Relaxed point defects in CaSrPI (R3m)

Each is one defect in a periodic cell, named by the atoms that it adds and removes. Nearby atoms may have rearranged, and its site needn't be the most stable one. Unless it was free, the lattice is the bulk crystal's, which may come from another functional.

Si in place of one P atom (Ca12I12P11SiSr12, charge +3), loosely relaxed in r2SCAN:
48
Lattice="-8.8284 2.5485 -7.6424 -2.2071 -8.9199 -7.6424 -11.0355 1.2743 7.6424" pbc="T T T"
I -10.875 -3.771 -11.184
Ca -6.557 -6.409 -9.053
Ca -10.988 -6.419 -8.989
Ca -8.764 -2.58 -9.012
Ca -13.232 -2.542 -8.954
Si -4.01 -7.881 -7.81
P -13.227 -5.118 -7.714
P -8.76 -5.14 -7.676
P -10.959 -1.252 -7.7
P -17.744 -5.111 -7.639
P -4.309 -5.547 -7.454
Sr -8.772 -7.642 -6.08
Sr -11.007 -3.861 -6.111
Sr -6.622 -3.88 -6.078
Sr -15.422 -3.822 -6.101
Sr -13.117 -0.023 -6.075
Sr -19.812 -3.778 -5.966
Sr -8.829 -0.085 -6.035
Sr -4.614 -7.547 -5.058
I -15.49 -6.347 -3.885
I -8.833 -2.557 -3.68
I -4.463 -2.619 -3.675
I -13.227 -2.532 -3.665
I -15.288 1.232 -3.693
I -6.641 1.254 -3.68
I -11.082 -6.438 -3.603
I -17.585 -2.553 -3.628
I -10.978 1.093 -3.551
I -6.939 -6.207 -3.472
Ca -13.153 -4.935 -1.589
Ca -2.309 -1.419 -1.626
Ca -17.334 2.353 -1.556
Ca -15.39 -1.291 -1.384
Ca -6.66 -1.323 -1.409
Ca -8.863 -5.061 -1.272
Ca -10.997 -1.312 -1.3
Ca -13.249 2.487 -1.282
P -11.053 -3.87 0.035
P -6.569 -3.767 0.013
P -13.255 -0.094 0.021
P -17.618 -0.021 -0.022
P -8.744 -0.031 0.014
P -3.98 0.128 0.153
Sr -13.193 -2.612 1.643
Sr -8.778 -2.551 1.612
Sr -15.44 1.25 1.606
Sr -11.01 1.261 1.56
I -10.959 -1.226 4.05

Si in place of one P atom (Ca12I12P11SiSr12, atomic moments summing to 0.4 μB), relaxed in r2SCAN:
48
Lattice="-8.8284 2.5485 -7.6424 -2.2071 -8.9199 -7.6424 -11.0355 1.2743 7.6424" pbc="T T T"
I -11.037 -3.827 -11.293
Ca -11.032 -6.376 -8.996
Ca -6.635 -6.38 -9
Ca -13.249 -2.572 -8.977
Ca -8.842 -2.556 -9.002
P -17.618 -5.104 -7.636
P -13.231 -5.113 -7.631
P -8.824 -5.096 -7.647
P -15.449 -1.278 -7.63
P -11.049 -1.306 -7.629
P -6.622 -1.269 -7.639
Sr -8.842 -7.635 -6.053
Sr -15.426 -3.826 -6.051
Sr -11.029 -3.844 -6.056
Sr -13.239 -0.003 -6.051
Sr -4.458 -7.659 -6.023
Sr -19.793 -3.791 -6.028
Sr -6.627 -3.836 -6.049
Sr -8.853 -0.048 -6.008
I -11.016 -6.359 -3.651
I -4.441 -2.562 -3.652
I -15.426 1.275 -3.65
I -15.458 -6.353 -3.642
I -6.625 -6.377 -3.633
I -8.83 -2.563 -3.63
I -17.624 -2.534 -3.628
I -13.226 -2.531 -3.647
I -11.044 1.26 -3.626
I -6.611 1.263 -3.641
Ca -13.21 -5.015 -1.401
Ca -2.315 -1.332 -1.375
Ca -17.561 2.534 -1.385
Ca -8.823 -5.099 -1.34
Ca -15.443 -1.273 -1.336
Ca -11.033 -1.259 -1.33
Ca -6.646 -1.276 -1.332
Ca -13.22 2.534 -1.333
P -15.439 -3.833 0.003
P -11.018 -3.797 0.005
P -13.242 -0.007 0.024
P -8.836 0.009 0.014
P -4.449 -0.001 0.012
Sr -13.221 -2.553 1.611
Sr -8.821 -2.537 1.594
Sr -15.432 1.279 1.61
Sr -11.035 1.271 1.613
I -11.022 -1.283 4.011
Si -11.045 1.265 7.618

Si in place of one P atom (Ca23I23P22SiSr23, charge -1), relaxed in r2SCAN:
92
Lattice="0 2.5485 15.2847 13.2426 -2.5485 7.6424 11.0355 11.4684 0" pbc="T T T"
Si 11.036 11.469 0.019
Sr 2.212 1.276 1.603
Sr 11.036 8.915 1.603
I 4.425 2.56 4.016
I 8.822 2.552 4.004
I 6.621 6.372 4.007
I 11.037 6.358 4.013
I 13.266 10.186 4.045
I 17.647 10.191 3.998
Ca 4.406 -0.002 6.306
Ca 8.84 -0.006 6.308
Ca 6.619 3.82 6.301
Ca 11.029 3.832 6.305
Ca 15.454 3.83 6.305
Ca 8.825 7.654 6.301
Ca 13.239 7.651 6.305
Ca 17.649 7.651 6.305
Ca 11.035 11.471 6.292
P 6.617 1.276 7.649
P 11.009 1.317 7.65
P 15.475 1.314 7.649
P 4.414 5.096 7.645
P 11.031 8.921 7.65
P 19.819 8.925 7.649
P 2.201 1.275 7.656
P 8.818 5.11 7.653
P 13.241 5.101 7.655
P 17.66 5.104 7.655
P 15.438 8.918 7.661
Sr 11.033 -1.271 9.244
Sr 4.411 2.546 9.233
Sr 13.243 2.525 9.226
Sr 8.822 2.554 9.235
Sr 17.663 2.551 9.237
Sr 6.615 6.376 9.235
Sr 11.035 6.373 9.234
Sr 15.448 6.37 9.236
Sr 19.887 6.383 9.225
Sr 8.829 10.198 9.237
Sr 13.234 10.196 9.24
Sr 17.647 10.196 9.238
I 2.24 3.84 11.595
I 6.625 3.835 11.641
I 11.035 3.828 11.645
I 15.449 3.828 11.649
I 8.827 7.643 11.641
I 13.245 7.635 11.643
I 17.659 7.641 11.644
I 11.036 11.434 11.6
I 15.454 11.467 11.64
I 8.819 0.009 11.653
I 13.245 0.026 11.687
I 22.044 7.636 11.69
Ca 6.63 1.276 13.943
Ca 11.047 1.27 13.943
Ca 15.443 1.268 13.942
Ca 8.828 5.095 13.946
Ca 13.242 5.091 13.949
Ca 17.66 5.093 13.942
Ca 6.618 8.913 13.946
Ca 11.035 8.935 13.948
Ca 15.453 8.913 13.942
Ca 19.871 8.921 13.948
Ca 13.246 12.738 13.946
Ca 4.399 5.086 13.95
P 4.46 2.547 15.29
P 8.842 2.546 15.286
P 13.247 2.547 15.302
P 6.619 6.362 15.29
P 11.036 6.368 15.288
P 15.458 6.361 15.289
P 19.859 6.372 15.298
P 13.265 10.149 15.289
P 8.809 10.151 15.29
P 17.66 10.19 15.292
P 22.076 10.194 15.297
Sr 13.241 -0.003 16.896
Sr 6.628 3.818 16.877
Sr 11.036 3.821 16.879
Sr 15.451 3.819 16.878
Sr 8.823 7.636 16.877
Sr 13.247 7.635 16.876
Sr 17.654 7.648 16.876
Sr 15.431 11.476 16.865
Sr 19.865 11.468 16.877
I 11.009 1.287 19.244
I 13.246 5.104 19.281
I 17.657 5.102 19.279
I 15.45 8.923 19.284
I 19.851 8.912 19.276
Ca 13.242 2.555 21.589
Ca 22.066 10.19 21.589

Si in place of one P atom (Ca23I23P22SiSr23, charge +1, atomic moments summing to 0.7 μB), relaxed in r2SCAN:
92
Lattice="0 2.5485 15.2847 13.2426 -2.5485 7.6424 11.0355 11.4684 0" pbc="T T T"
Sr 2.285 1.327 1.715
Sr 11.033 8.821 1.707
I 8.833 2.547 4.009
I 4.443 2.566 4.026
I 11.04 6.338 4.02
I 6.633 6.367 4.002
I 13.254 10.191 4.018
I 17.655 10.192 4.004
Ca 4.424 -0.001 6.31
Ca 8.84 0.002 6.292
Ca 6.633 3.827 6.315
Ca 11.035 3.828 6.32
Ca 15.456 3.835 6.309
Ca 8.824 7.641 6.314
Ca 13.254 7.639 6.31
Ca 17.655 7.64 6.298
Ca 11.036 11.469 6.311
P 11.042 8.912 7.645
P 19.909 8.915 7.645
P 11.059 1.242 7.663
P 15.431 1.247 7.661
P 2.213 1.274 7.655
P 6.641 1.266 7.655
P 4.419 5.097 7.654
P 8.838 5.091 7.667
P 13.251 5.086 7.661
P 17.667 5.094 7.655
P 15.469 8.913 7.652
Sr 4.422 2.552 9.23
Sr 8.826 2.555 9.249
Sr 17.658 2.558 9.25
Sr 6.619 6.371 9.248
Sr 11.042 6.376 9.246
Sr 15.457 6.37 9.249
Sr 19.871 6.37 9.25
Sr 8.832 10.186 9.228
Sr 13.246 10.188 9.224
Sr 17.668 10.186 9.227
Sr 13.246 2.553 9.263
Sr 10.955 -1.23 9.353
I 2.211 3.825 11.646
I 17.665 7.651 11.644
I 11.037 11.46 11.641
I 15.475 11.453 11.631
I 8.8 0.016 11.667
I 13.238 0.014 11.666
I 6.607 3.821 11.661
I 11.029 3.823 11.654
I 15.457 3.825 11.651
I 8.821 7.649 11.66
I 13.245 7.649 11.651
I 22.062 7.639 11.661
Ca 13.368 12.67 13.813
Ca 4.405 5.097 13.941
Ca 8.82 5.095 13.944
Ca 13.234 5.09 13.946
Ca 17.658 5.093 13.946
Ca 6.617 8.905 13.944
Ca 11.031 8.916 13.934
Ca 15.452 8.911 13.941
Ca 6.614 1.278 13.956
Ca 11.032 1.277 13.963
Ca 15.445 1.28 13.962
Ca 19.856 8.914 13.959
P 4.369 2.553 15.304
P 8.81 2.553 15.301
P 13.236 2.553 15.31
P 6.608 6.371 15.304
P 11.027 6.379 15.296
P 15.439 6.375 15.291
P 19.86 6.366 15.302
P 8.845 10.219 15.298
P 13.219 10.227 15.291
P 17.638 10.199 15.297
P 22.065 10.193 15.3
Si 11.035 14.015 15.28
Sr 13.242 -0.003 16.881
Sr 6.622 3.823 16.891
Sr 11.024 3.825 16.881
Sr 15.453 3.822 16.876
Sr 8.823 7.632 16.885
Sr 13.24 7.644 16.868
Sr 17.643 7.637 16.873
Sr 15.441 11.466 16.894
Sr 19.856 11.468 16.878
I 11.031 1.273 19.285
I 13.239 5.128 19.278
I 17.64 5.097 19.3
I 15.444 8.915 19.289
I 19.836 8.899 19.276
Ca 13.245 2.709 21.466
Ca 21.949 10.11 21.454

Si in place of one P atom (Ca23I23P22SiSr23, charge +2, atomic moments summing to 1.1 μB), relaxed in r2SCAN:
92
Lattice="0 2.5485 15.2847 13.2426 -2.5485 7.6424 11.0355 11.4684 0" pbc="T T T"
Sr 2.37 1.372 1.718
Sr 11.035 8.731 1.705
I 8.848 2.548 4.026
I 4.452 2.577 4.037
I 11.038 6.336 4.032
I 6.639 6.377 4.011
I 13.216 10.213 3.965
I 17.662 10.197 4.021
Ca 4.419 0.007 6.318
Ca 8.817 0.018 6.293
Ca 6.635 3.836 6.327
Ca 11.033 3.847 6.335
Ca 15.461 3.853 6.316
Ca 8.826 7.642 6.322
Ca 13.245 7.64 6.321
Ca 17.628 7.635 6.301
Ca 11.039 11.471 6.324
P 2.216 1.279 7.662
P 6.635 1.271 7.668
P 11.054 1.252 7.674
P 15.44 1.257 7.673
P 4.419 5.099 7.664
P 8.839 5.097 7.679
P 13.253 5.088 7.671
P 17.671 5.097 7.664
P 11.039 8.917 7.656
P 15.457 8.919 7.656
P 19.896 8.914 7.652
Sr 4.423 2.563 9.244
Sr 8.833 10.188 9.24
Sr 13.237 10.192 9.237
Sr 17.648 10.192 9.237
Sr 8.807 2.573 9.269
Sr 13.244 2.575 9.289
Sr 17.675 2.573 9.269
Sr 6.618 6.38 9.255
Sr 11.044 6.377 9.263
Sr 15.453 6.374 9.264
Sr 19.852 6.364 9.276
Sr 10.873 -1.183 9.351
I 13.241 -0.033 11.613
I 22.103 7.665 11.606
I 15.503 11.445 11.63
I 8.799 0.019 11.678
I 2.18 3.804 11.723
I 6.606 3.826 11.673
I 11.032 3.818 11.663
I 15.455 3.819 11.658
I 8.829 7.662 11.668
I 13.249 7.664 11.66
I 17.671 7.657 11.65
I 11.037 11.51 11.713
Ca 13.487 12.611 13.816
Ca 4.431 5.109 13.941
Ca 8.829 5.099 13.946
Ca 13.236 5.095 13.947
Ca 17.664 5.093 13.949
Ca 6.605 8.892 13.943
Ca 11.037 8.896 13.926
Ca 15.472 8.899 13.942
Ca 6.643 1.278 13.967
Ca 11.038 1.282 13.967
Ca 15.451 1.286 13.965
Ca 19.858 8.918 13.964
P 4.387 2.553 15.317
P 8.822 2.556 15.317
P 13.241 2.553 15.309
P 6.616 6.372 15.316
P 11.03 6.379 15.307
P 15.443 6.373 15.295
P 19.868 6.375 15.3
P 8.84 10.214 15.303
P 13.233 10.224 15.299
P 17.644 10.203 15.307
P 22.067 10.195 15.303
Sr 13.243 0.002 16.881
Sr 6.646 3.833 16.911
Sr 11.039 3.823 16.888
Sr 15.459 3.821 16.88
Sr 8.827 7.62 16.898
Sr 13.246 7.632 16.873
Sr 17.647 7.629 16.876
Sr 15.468 11.456 16.922
Sr 19.865 11.469 16.891
I 17.638 5.091 19.31
I 13.245 5.153 19.278
I 15.437 8.919 19.298
I 19.811 8.887 19.271
I 11.068 1.257 19.361
Ca 21.834 10.05 21.448
Ca 13.247 2.829 21.466
Si 13.242 0 22.87
